Relaxed crystal structures

Sm3Ga5O12 (Ia-3d), relaxed in r2SCAN:
{"group": "Ia-3d", "cell": {"a": 12.428}, "sites": [["Sm", "24c", 0.125, 0, 0.25], ["Ga", "16a", 0, 0, 0], ["Ga", "24d", 0.375, 0, 0.25], ["O", "96h", 0.0293, 0.0533, 0.6489]]}

LuAcO3 (Pnma), relaxed in r2SCAN:
{"group": "Pnma", "cell": {"a": 6.079, "b": 8.481, "c": 5.949}, "sites": [["Ac", "4c", 0.0442, 0.25, 0.4885], ["Lu", "4a", 0, 0, 0], ["O", "4c", 0.4616, 0.25, 0.603], ["O", "8d", 0.203, 0.5552, 0.7024]]}
